Relaxed surfaces of Cd4TeSe3 (P-43m)

Miller indices refer to the conventional cell with roughly a = 6.3 Å. A slab's termination, or an adsorbate's site, needn't be the most stable one. Unless it was free, the lattice is the bulk crystal's, which may come from another functional.

A (100) slab with Cd2SeTe beyond the crystal's formula (10 Cd, 7 Se and 3 Te atoms), relaxed in r2SCAN+rVV10:
20
Lattice="6.2056 0 0 0 6.2056 0 0 0 30.0041" pbc="T T F"
Te 5.952 0.248 8.583
Cd 1.606 4.6 8.643
Se 3.337 2.875 8.906
Cd 1.542 1.536 10.381
Cd 4.67 4.664 10.395
Se 0.038 3.13 11.902
Se 3.071 6.178 11.903
Cd 4.594 1.615 13.337
Cd 1.617 4.592 13.455
Te 6.164 0 15.002
Se 3.148 3.103 15.002
Cd 1.617 1.613 16.549
Cd 4.594 4.591 16.668
Se 3.071 0.027 18.101
Se 0.038 3.076 18.102
Cd 4.67 1.541 19.61
Cd 1.542 4.669 19.623
Se 3.337 3.331 21.098
Cd 1.606 1.606 21.361
Te 5.952 5.957 21.421

A (100) slab (16 Cd, 12 Se and 4 Te atoms), relaxed in r2SCAN+rVV10:
32
Lattice="6.2056 0 0 0 12.4112 0 0 0 29.784" pbc="T T F"
Se 3.295 0.185 8.703
Se 6.035 9.141 8.707
Cd 1.464 10.964 8.66
Cd 4.567 10.778 10.214
Cd 2.155 1.342 10.782
Cd 1.132 8.091 10.789
Te 5.975 5.885 11.507
Se 3.302 3.346 11.783
Te 6.188 0 11.86
Se 3.124 9.323 11.91
Cd 1.557 4.653 13.287
Cd 4.69 7.552 13.32
Cd 4.551 1.772 13.436
Cd 1.572 10.786 13.54
Se 3.103 0.048 14.892
Se 0 3.177 14.892
Se 3.103 6.16 14.892
Se 0 9.145 14.892
Cd 4.634 10.786 16.244
Cd 1.655 1.772 16.348
Cd 4.648 4.653 16.497
Cd 1.516 7.552 16.464
Te 0.018 0 17.924
Se 3.081 9.323 17.874
Se 2.903 3.346 18.002
Te 0.23 5.885 18.277
Cd 4.05 1.342 19.002
Cd 5.074 8.091 18.995
Cd 1.639 10.778 19.57
Se 2.91 0.185 21.081
Se 0.171 9.141 21.077
Cd 4.742 10.964 21.124

A (100) slab with Cd2Se2 beyond the crystal's formula (10 Cd, 8 Se and 2 Te atoms), relaxed in r2SCAN+rVV10:
20
Lattice="6.2056 0 0 0 6.2056 0 0 0 29.784" pbc="T T F"
Cd 1.492 1.477 8.518
Se 6.041 3.287 8.618
Se 3.306 6.029 8.618
Cd 4.591 1.628 10.163
Cd 1.643 4.576 10.153
Te 0.032 0.011 11.766
Se 3.09 3.08 11.81
Cd 1.606 1.59 13.43
Cd 4.616 4.6 13.361
Se 3.143 0 14.892
Se 6.196 3.103 14.892
Cd 4.616 1.605 16.423
Cd 1.606 4.615 16.354
Se 3.09 3.125 17.974
Te 0.032 6.194 18.018
Cd 1.643 1.629 19.631
Cd 4.591 4.578 19.621
Se 3.306 0.177 21.166
Se 6.041 2.919 21.166
Cd 1.492 4.729 21.266

A (100) slab (16 Cd, 12 Se and 4 Te atoms), relaxed in r2SCAN+rVV10:
32
Lattice="6.2056 0 0 0 12.4112 0 0 0 30.0041" pbc="T T F"
Te 0.234 0.287 8.67
Cd 4.638 10.795 8.737
Se 2.929 9.05 8.961
Cd 1.574 10.861 10.393
Cd 5.089 1.283 10.954
Cd 4.287 7.972 10.978
Se 0.13 3.332 11.762
Se 2.943 5.985 11.757
Se 0.039 9.348 11.98
Se 3.084 12.394 11.985
Cd 4.59 4.601 13.304
Cd 1.552 1.828 13.36
Cd 1.679 7.621 13.362
Cd 4.597 10.803 13.544
Te 0 0.121 15.002
Se 3.103 3.161 15.002
Te 0 6.163 15.002
Se 3.103 9.206 15.002
Cd 1.609 10.803 16.461
Cd 4.654 1.828 16.644
Cd 4.527 7.621 16.642
Cd 1.616 4.601 16.7
Se 6.166 9.348 18.024
Se 3.122 12.394 18.019
Se 6.075 3.332 18.242
Se 3.262 5.985 18.247
Cd 1.117 1.283 19.05
Cd 1.918 7.972 19.026
Cd 4.631 10.861 19.611
Se 3.277 9.05 21.044
Te 5.972 0.287 21.334
Cd 1.568 10.795 21.267

A (100) slab with Cd2Se2Te2 beyond the crystal's formula (18 Cd, 14 Se and 6 Te atoms), relaxed in r2SCAN+rVV10:
38
Lattice="6.2056 0 0 0 12.4112 0 0 0 30.0041" pbc="T T F"
Te 0.256 0.292 8.57
Te 5.527 5.455 8.739
Cd 4.618 10.823 8.708
Se 2.891 9.075 8.869
Se 3.63 3.703 8.986
Cd 1.546 10.872 10.339
Cd 4.815 1.732 10.396
Cd 4.51 7.562 10.386
Cd 1.523 4.673 10.455
Se 3.175 0.056 11.767
Se 6.135 9.258 11.75
Se 0.108 3.097 12.07
Se 2.978 6.22 12.05
Cd 4.596 10.799 13.274
Cd 1.682 1.492 13.447
Cd 4.588 4.607 13.427
Cd 1.548 7.958 13.435
Se 3.103 3.071 15.002
Te 0 6.265 15.002
Se 3.103 9.425 15.002
Te 0 12.3 15.002
Cd 4.523 1.492 16.557
Cd 1.618 4.607 16.577
Cd 4.657 7.958 16.57
Cd 1.61 10.799 16.73
Se 6.098 3.097 17.934
Se 3.227 6.22 17.954
Se 3.03 0.056 18.237
Se 0.071 9.258 18.254
Cd 4.683 4.673 19.549
Cd 1.391 1.732 19.608
Cd 1.695 7.562 19.618
Cd 4.659 10.872 19.665
Se 2.576 3.703 21.018
Se 3.315 9.075 21.135
Te 0.678 5.455 21.265
Cd 1.587 10.823 21.296
Te 5.95 0.292 21.434

A (210) slab (24 Cd, 18 Se and 6 Te atoms), relaxed in RPBE with the first 20 atoms held:
48
Lattice="12.787 0 0 0 14.2963 0 0 0 22.9578" pbc="T T F"
Se 3.197 5.719 10.049
Se 9.59 5.719 10.049
Se 0 12.867 10.049
Se 6.394 12.867 10.049
Cd 4.743 0.645 10.741
Cd 11.137 0.645 10.741
Cd 1.65 7.84 10.834
Cd 8.044 7.84 10.834
Te 0 2.859 11.479
Te 6.394 2.859 11.479
Se 3.197 10.007 11.479
Se 9.59 10.007 11.479
Cd 1.65 12.175 12.124
Cd 8.044 12.175 12.124
Cd 4.743 5.073 12.217
Cd 11.137 5.073 12.217
Se 3.197 0 12.909
Se 9.59 0 12.909
Se 0 7.148 12.909
Se 6.394 7.148 12.909
Se 12.488 3.925 7.057
Se 3.09 11.256 7.069
Cd 11.796 6.022 8.334
Te 6.858 8.827 8.331
Cd 2.23 13.307 8.274
Se 9.943 1.564 8.388
Te 0.252 8.538 8.4
Se 3.371 1.357 8.524
Cd 1.354 3.03 8.786
Cd 8.082 14.243 8.825
Cd 4.942 7.104 8.933
Cd 4.639 10.641 9.009
Cd 8.544 3.35 9.756
Cd 11.625 10.434 9.836
Cd 5.232 9.581 13.122
Cd 2.15 2.368 13.202
Cd 11.033 9.374 13.948
Cd 11.335 12.911 14.024
Cd 1.688 5.772 14.132
Cd 7.747 2.689 14.171
Se 9.764 4.361 14.434
Se 3.55 4.155 14.57
Te 0.464 11.188 14.627
Te 6.646 11.477 14.558
Cd 5.402 13.993 14.623
Cd 8.623 6.707 14.684
Se 6.094 1.794 15.9
Se 9.483 8.759 15.889

A (210) slab (24 Cd, 18 Se and 6 Te atoms), relaxed in RPBE with the first 30 atoms held:
48
Lattice="12.787 0 0 0 14.2963 0 0 0 22.9578" pbc="T T F"
Se 12.488 3.925 5.807
Se 3.09 11.256 5.819
Cd 2.23 13.307 7.024
Se 9.943 1.564 7.138
Cd 11.796 6.022 7.084
Te 0.252 8.538 7.15
Te 6.858 8.827 7.081
Se 3.371 1.357 7.274
Cd 1.354 3.03 7.536
Cd 8.082 14.243 7.575
Cd 4.942 7.104 7.683
Cd 4.639 10.641 7.759
Cd 8.544 3.35 8.506
Cd 11.625 10.434 8.586
Se 3.197 5.719 8.799
Se 9.59 5.719 8.799
Se 0 12.867 8.799
Se 6.394 12.867 8.799
Cd 4.743 0.645 9.491
Cd 11.137 0.645 9.491
Cd 1.65 7.84 9.584
Cd 8.044 7.84 9.584
Te 0 2.859 10.229
Te 6.394 2.859 10.229
Se 3.197 10.007 10.229
Se 9.59 10.007 10.229
Cd 1.65 12.175 10.874
Cd 8.044 12.175 10.874
Cd 4.743 5.073 10.967
Cd 11.137 5.073 10.967
Se 9.389 0.201 11.516
Se 12.656 7.298 11.606
Se 6.432 7.154 11.672
Se 3.331 14.191 11.686
Cd 2.194 2.249 11.91
Cd 5.244 9.575 11.865
Cd 1.54 5.808 12.745
Cd 10.926 9.511 12.731
Cd 11.162 13.164 12.702
Cd 7.757 2.702 12.914
Se 3.413 4.211 13.242
Se 9.789 4.362 13.194
Te 6.706 11.435 13.327
Te 0.275 11.424 13.364
Cd 8.663 6.705 13.468
Cd 5.534 13.972 13.458
Se 6.104 1.834 14.664
Se 9.471 8.76 14.695

A (210) slab with O added as an adsorbate (24 Cd, 1 O, 18 Se and 6 Te atoms), relaxed in RPBE with the first 30 atoms held:
49
Lattice="12.787 0 0 0 14.2963 0 0 0 22.9578" pbc="T T F"
Se 12.488 3.925 5.807
Se 3.09 11.256 5.819
Cd 2.23 13.307 7.024
Se 9.943 1.564 7.138
Cd 11.796 6.022 7.084
Te 0.252 8.538 7.15
Te 6.858 8.827 7.081
Se 3.371 1.357 7.274
Cd 1.354 3.03 7.536
Cd 8.082 14.243 7.575
Cd 4.942 7.104 7.683
Cd 4.639 10.641 7.759
Cd 8.544 3.35 8.506
Cd 11.625 10.434 8.586
Se 3.197 5.719 8.799
Se 9.59 5.719 8.799
Se 0 12.867 8.799
Se 6.394 12.867 8.799
Cd 4.743 0.645 9.491
Cd 11.137 0.645 9.491
Cd 1.65 7.84 9.584
Cd 8.044 7.84 9.584
Te 0 2.859 10.229
Te 6.394 2.859 10.229
Se 3.197 10.007 10.229
Se 9.59 10.007 10.229
Cd 1.65 12.175 10.874
Cd 8.044 12.175 10.874
Cd 4.743 5.073 10.967
Cd 11.137 5.073 10.967
Se 9.467 0.242 11.534
Se 12.663 7.307 11.601
Se 6.451 7.153 11.674
Se 3.529 14.024 11.705
O 0.382 1.813 11.939
Cd 5.249 9.575 11.859
Cd 2.576 2.015 12.457
Cd 11.891 14.202 12.543
Cd 1.516 5.778 12.702
Cd 7.918 2.559 12.809
Cd 10.819 9.944 12.8
Se 9.822 4.373 13.193
Se 3.467 4.312 13.31
Te 6.824 11.33 13.344
Te 0.198 11.802 13.347
Cd 8.749 6.753 13.43
Cd 5.733 13.872 13.507
Se 6.152 1.834 14.556
Se 9.605 8.761 14.714

A (210) slab (24 Cd, 18 Se and 6 Te atoms), relaxed in RPBE with the first 30 atoms held:
48
Lattice="12.787 0 0 0 14.2963 0 0 0 22.9578" pbc="T T F"
Se 12.488 3.925 5.807
Se 3.09 11.256 5.819
Cd 2.23 13.307 7.024
Se 9.943 1.564 7.138
Cd 11.796 6.022 7.084
Te 0.252 8.538 7.15
Te 6.858 8.827 7.081
Se 3.371 1.357 7.274
Cd 1.354 3.03 7.536
Cd 8.082 14.243 7.575
Cd 4.942 7.104 7.683
Cd 4.639 10.641 7.759
Cd 8.544 3.35 8.506
Cd 11.625 10.434 8.586
Se 3.197 5.719 8.799
Se 9.59 5.719 8.799
Se 0 12.867 8.799
Se 6.394 12.867 8.799
Cd 4.743 0.645 9.491
Cd 11.137 0.645 9.491
Cd 1.65 7.84 9.584
Cd 8.044 7.84 9.584
Te 0 2.859 10.229
Te 6.394 2.859 10.229
Se 3.197 10.007 10.229
Se 9.59 10.007 10.229
Cd 1.65 12.175 10.874
Cd 8.044 12.175 10.874
Cd 4.743 5.073 10.967
Cd 11.137 5.073 10.967
Se 9.432 0.147 11.552
Se 6.483 7.086 11.648
Se 0.06 7.081 11.67
Se 3.361 14.287 11.747
Cd 5.236 9.46 11.823
Cd 1.245 4.689 12.092
Cd 11.1 9.237 12.628
Cd 11.201 13.049 12.703
Cd 7.888 2.506 12.763
Cd 4.124 2.191 13.236
Se 9.776 4.262 13.214
Cd 5.466 13.44 13.194
Se 3.477 4.686 13.344
Te 6.89 11.117 13.328
Te 0.328 11.312 13.328
Cd 8.663 6.622 13.451
Se 6.253 1.336 14.515
Se 9.606 8.647 14.634

A (210) slab with CO added as an adsorbate (1 C, 24 Cd, 1 O, 18 Se and 6 Te atoms), relaxed in RPBE with the first 30 atoms held:
50
Lattice="12.787 0 0 0 14.2963 0 0 0 22.9578" pbc="T T F"
Se 12.488 3.925 5.807
Se 3.09 11.256 5.819
Cd 2.23 13.307 7.024
Se 9.943 1.564 7.138
Cd 11.796 6.022 7.084
Te 0.252 8.538 7.15
Te 6.858 8.827 7.081
Se 3.371 1.357 7.274
Cd 1.354 3.03 7.536
Cd 8.082 14.243 7.575
Cd 4.942 7.104 7.683
Cd 4.639 10.641 7.759
Cd 8.544 3.35 8.506
Cd 11.625 10.434 8.586
Se 3.197 5.719 8.799
Se 9.59 5.719 8.799
Se 0 12.867 8.799
Se 6.394 12.867 8.799
Cd 4.743 0.645 9.491
Cd 11.137 0.645 9.491
Cd 1.65 7.84 9.584
Cd 8.044 7.84 9.584
Te 0 2.859 10.229
Te 6.394 2.859 10.229
Se 3.197 10.007 10.229
Se 9.59 10.007 10.229
Cd 1.65 12.175 10.874
Cd 8.044 12.175 10.874
Cd 4.743 5.073 10.967
Cd 11.137 5.073 10.967
Se 9.392 0.195 11.517
Se 12.658 7.294 11.593
Se 6.43 7.161 11.673
Se 3.33 14.198 11.69
Cd 2.198 2.264 11.907
Cd 5.244 9.587 11.863
Cd 10.95 9.478 12.71
Cd 11.161 13.148 12.698
Cd 7.765 2.682 12.912
Cd 1.488 5.829 12.862
Se 3.403 4.23 13.237
Se 9.781 4.365 13.191
Te 6.715 11.431 13.329
Te 0.282 11.416 13.362
Cd 8.644 6.712 13.451
Cd 5.529 13.966 13.454
Se 6.151 1.797 14.687
Se 9.536 8.721 14.705
C 0.308 6.051 15.739
O 12.696 6.027 16.803

A (210) slab with CO added as an adsorbate (1 C, 24 Cd, 1 O, 18 Se and 6 Te atoms), relaxed in RPBE with the first 30 atoms held:
50
Lattice="12.787 0 0 0 14.2963 0 0 0 22.9578" pbc="T T F"
Se 12.488 3.925 5.807
Se 3.09 11.256 5.819
Cd 2.23 13.307 7.024
Se 9.943 1.564 7.138
Cd 11.796 6.022 7.084
Te 0.252 8.538 7.15
Te 6.858 8.827 7.081
Se 3.371 1.357 7.274
Cd 1.354 3.03 7.536
Cd 8.082 14.243 7.575
Cd 4.942 7.104 7.683
Cd 4.639 10.641 7.759
Cd 8.544 3.35 8.506
Cd 11.625 10.434 8.586
Se 3.197 5.719 8.799
Se 9.59 5.719 8.799
Se 0 12.867 8.799
Se 6.394 12.867 8.799
Cd 4.743 0.645 9.491
Cd 11.137 0.645 9.491
Cd 1.65 7.84 9.584
Cd 8.044 7.84 9.584
Te 0 2.859 10.229
Te 6.394 2.859 10.229
Se 3.197 10.007 10.229
Se 9.59 10.007 10.229
Cd 1.65 12.175 10.874
Cd 8.044 12.175 10.874
Cd 4.743 5.073 10.967
Cd 11.137 5.073 10.967
Se 9.388 0.2 11.51
Se 12.659 7.296 11.608
Se 6.433 7.152 11.674
Se 3.335 14.192 11.691
Cd 2.194 2.249 11.904
Cd 5.243 9.571 11.861
Cd 1.54 5.801 12.736
Cd 10.924 9.526 12.728
Cd 11.111 13.203 12.835
Cd 7.791 2.656 12.884
Se 3.412 4.209 13.241
Se 9.791 4.359 13.191
Te 6.706 11.427 13.323
Te 0.267 11.438 13.355
Cd 5.529 13.965 13.449
Cd 8.663 6.702 13.465
Se 6.195 1.782 14.688
Se 9.492 8.747 14.699
C 10.008 13.742 15.796
O 9.719 13.788 16.895

A (210) slab with CO added as an adsorbate (1 C, 24 Cd, 1 O, 18 Se and 6 Te atoms), relaxed in RPBE with the first 30 atoms held:
50
Lattice="12.787 0 0 0 14.2963 0 0 0 22.9578" pbc="T T F"
Se 12.488 3.925 5.807
Se 3.09 11.256 5.819
Cd 2.23 13.307 7.024
Se 9.943 1.564 7.138
Cd 11.796 6.022 7.084
Te 0.252 8.538 7.15
Te 6.858 8.827 7.081
Se 3.371 1.357 7.274
Cd 1.354 3.03 7.536
Cd 8.082 14.243 7.575
Cd 4.942 7.104 7.683
Cd 4.639 10.641 7.759
Cd 8.544 3.35 8.506
Cd 11.625 10.434 8.586
Se 3.197 5.719 8.799
Se 9.59 5.719 8.799
Se 0 12.867 8.799
Se 6.394 12.867 8.799
Cd 4.743 0.645 9.491
Cd 11.137 0.645 9.491
Cd 1.65 7.84 9.584
Cd 8.044 7.84 9.584
Te 0 2.859 10.229
Te 6.394 2.859 10.229
Se 3.197 10.007 10.229
Se 9.59 10.007 10.229
Cd 1.65 12.175 10.874
Cd 8.044 12.175 10.874
Cd 4.743 5.073 10.967
Cd 11.137 5.073 10.967
Se 9.431 0.143 11.555
Se 6.474 7.094 11.642
Se 0.065 7.068 11.676
Se 3.356 14.287 11.748
Cd 5.231 9.469 11.824
Cd 1.174 4.646 12.229
Cd 11.119 9.206 12.625
Cd 11.192 13.032 12.702
Cd 7.867 2.479 12.761
Se 9.729 4.27 13.192
Cd 5.455 13.428 13.19
Cd 4.114 2.183 13.257
Se 3.497 4.685 13.336
Te 6.891 11.114 13.333
Te 0.329 11.306 13.327
Cd 8.625 6.639 13.433
Se 6.244 1.317 14.526
Se 9.624 8.627 14.637
C 0.004 4.233 15.059
O 12.567 4.193 16.174

A (210) slab with CO added as an adsorbate (1 C, 24 Cd, 1 O, 18 Se and 6 Te atoms), relaxed in RPBE with the first 30 atoms held:
50
Lattice="12.787 0 0 0 14.2963 0 0 0 22.9578" pbc="T T F"
Se 12.488 3.925 5.807
Se 3.09 11.256 5.819
Cd 2.23 13.307 7.024
Se 9.943 1.564 7.138
Cd 11.796 6.022 7.084
Te 0.252 8.538 7.15
Te 6.858 8.827 7.081
Se 3.371 1.357 7.274
Cd 1.354 3.03 7.536
Cd 8.082 14.243 7.575
Cd 4.942 7.104 7.683
Cd 4.639 10.641 7.759
Cd 8.544 3.35 8.506
Cd 11.625 10.434 8.586
Se 3.197 5.719 8.799
Se 9.59 5.719 8.799
Se 0 12.867 8.799
Se 6.394 12.867 8.799
Cd 4.743 0.645 9.491
Cd 11.137 0.645 9.491
Cd 1.65 7.84 9.584
Cd 8.044 7.84 9.584
Te 0 2.859 10.229
Te 6.394 2.859 10.229
Se 3.197 10.007 10.229
Se 9.59 10.007 10.229
Cd 1.65 12.175 10.874
Cd 8.044 12.175 10.874
Cd 4.743 5.073 10.967
Cd 11.137 5.073 10.967
Se 9.427 0.152 11.549
Se 6.479 7.089 11.648
Se 0.057 7.082 11.669
Se 3.361 14.283 11.748
Cd 5.208 9.454 11.865
Cd 1.245 4.695 12.086
Cd 11.089 9.244 12.624
Cd 11.195 13.058 12.705
Cd 7.881 2.508 12.765
Se 9.774 4.261 13.212
Cd 5.473 13.443 13.19
Cd 4.097 2.177 13.256
Se 3.474 4.679 13.345
Te 6.898 11.123 13.328
Te 0.319 11.318 13.327
Cd 8.655 6.62 13.438
Se 6.244 1.341 14.519
Se 9.613 8.631 14.636
C 3.567 8.615 15.004
O 3.326 8.405 16.097

A (210) slab with C added as an adsorbate (1 C, 24 Cd, 18 Se and 6 Te atoms), relaxed in RPBE with the first 30 atoms held:
49
Lattice="12.787 0 0 0 14.2963 0 0 0 22.9578" pbc="T T F"
Se 12.488 3.925 5.807
Se 3.09 11.256 5.819
Cd 2.23 13.307 7.024
Se 9.943 1.564 7.138
Cd 11.796 6.022 7.084
Te 0.252 8.538 7.15
Te 6.858 8.827 7.081
Se 3.371 1.357 7.274
Cd 1.354 3.03 7.536
Cd 8.082 14.243 7.575
Cd 4.942 7.104 7.683
Cd 4.639 10.641 7.759
Cd 8.544 3.35 8.506
Cd 11.625 10.434 8.586
Se 3.197 5.719 8.799
Se 9.59 5.719 8.799
Se 0 12.867 8.799
Se 6.394 12.867 8.799
Cd 4.743 0.645 9.491
Cd 11.137 0.645 9.491
Cd 1.65 7.84 9.584
Cd 8.044 7.84 9.584
Te 0 2.859 10.229
Te 6.394 2.859 10.229
Se 3.197 10.007 10.229
Se 9.59 10.007 10.229
Cd 1.65 12.175 10.874
Cd 8.044 12.175 10.874
Cd 4.743 5.073 10.967
Cd 11.137 5.073 10.967
Se 9.383 0.202 11.514
Se 12.672 7.293 11.623
Se 6.427 7.164 11.681
Se 3.344 14.181 11.692
Cd 2.191 2.233 11.908
Cd 5.233 9.583 11.864
Cd 1.56 5.773 12.704
Cd 11.17 13.191 12.707
Cd 10.971 9.54 12.775
Cd 7.786 2.662 12.898
Se 3.426 4.187 13.241
Se 9.795 4.347 13.194
Te 6.71 11.427 13.327
Cd 8.638 6.704 13.436
Te 0.301 11.484 13.399
Cd 5.527 13.969 13.465
C 9.627 8.503 14.243
Se 6.165 1.798 14.686
Se 9.552 9.049 15.928

A (210) slab with C added as an adsorbate (1 C, 24 Cd, 18 Se and 6 Te atoms), relaxed in RPBE with the first 30 atoms held:
49
Lattice="12.787 0 0 0 14.2963 0 0 0 22.9578" pbc="T T F"
Se 12.488 3.925 5.807
Se 3.09 11.256 5.819
Cd 2.23 13.307 7.024
Se 9.943 1.564 7.138
Cd 11.796 6.022 7.084
Te 0.252 8.538 7.15
Te 6.858 8.827 7.081
Se 3.371 1.357 7.274
Cd 1.354 3.03 7.536
Cd 8.082 14.243 7.575
Cd 4.942 7.104 7.683
Cd 4.639 10.641 7.759
Cd 8.544 3.35 8.506
Cd 11.625 10.434 8.586
Se 3.197 5.719 8.799
Se 9.59 5.719 8.799
Se 0 12.867 8.799
Se 6.394 12.867 8.799
Cd 4.743 0.645 9.491
Cd 11.137 0.645 9.491
Cd 1.65 7.84 9.584
Cd 8.044 7.84 9.584
Te 0 2.859 10.229
Te 6.394 2.859 10.229
Se 3.197 10.007 10.229
Se 9.59 10.007 10.229
Cd 1.65 12.175 10.874
Cd 8.044 12.175 10.874
Cd 4.743 5.073 10.967
Cd 11.137 5.073 10.967
Se 9.424 0.141 11.536
Se 12.766 7.21 11.626
Se 6.472 7.146 11.698
Se 3.38 14.189 11.741
Cd 5.263 9.483 11.795
Cd 2.159 2.234 11.919
Cd 11.07 9.297 12.704
Cd 8.026 2.634 12.805
Cd 1.625 5.701 12.752
Se 9.851 4.552 13.238
Cd 8.982 7.097 13.17
Cd 10.356 12.582 13.231
Se 3.495 4.124 13.263
Te 0.129 11.438 13.297
Te 6.581 11.549 13.336
Cd 5.5 0.024 13.442
C 8.662 11.279 14.058
Se 9.08 9.625 14.731
Se 6.565 1.838 14.792

A (210) slab with C added as an adsorbate (1 C, 24 Cd, 18 Se and 6 Te atoms), relaxed in RPBE with the first 30 atoms held:
49
Lattice="12.787 0 0 0 14.2963 0 0 0 22.9578" pbc="T T F"
Se 12.488 3.925 5.807
Se 3.09 11.256 5.819
Cd 2.23 13.307 7.024
Se 9.943 1.564 7.138
Cd 11.796 6.022 7.084
Te 0.252 8.538 7.15
Te 6.858 8.827 7.081
Se 3.371 1.357 7.274
Cd 1.354 3.03 7.536
Cd 8.082 14.243 7.575
Cd 4.942 7.104 7.683
Cd 4.639 10.641 7.759
Cd 8.544 3.35 8.506
Cd 11.625 10.434 8.586
Se 3.197 5.719 8.799
Se 9.59 5.719 8.799
Se 0 12.867 8.799
Se 6.394 12.867 8.799
Cd 4.743 0.645 9.491
Cd 11.137 0.645 9.491
Cd 1.65 7.84 9.584
Cd 8.044 7.84 9.584
Te 0 2.859 10.229
Te 6.394 2.859 10.229
Se 3.197 10.007 10.229
Se 9.59 10.007 10.229
Cd 1.65 12.175 10.874
Cd 8.044 12.175 10.874
Cd 4.743 5.073 10.967
Cd 11.137 5.073 10.967
Se 9.382 0.202 11.534
Se 12.662 7.329 11.596
Se 6.46 7.117 11.682
Se 3.309 14.198 11.676
Cd 5.252 9.515 11.832
Cd 2.157 2.249 11.924
Cd 10.954 9.527 12.727
Cd 11.181 13.167 12.683
Cd 1.488 5.816 12.763
Cd 7.843 2.719 12.929
Se 3.371 4.233 13.233
Se 9.906 4.434 13.235
Te 6.709 11.351 13.314
Te 0.298 11.44 13.372
Cd 8.745 6.747 13.49
Cd 5.094 13.593 13.724
Se 9.475 8.839 14.7
C 5.245 0.773 15.329
Se 6.351 2.135 15.251
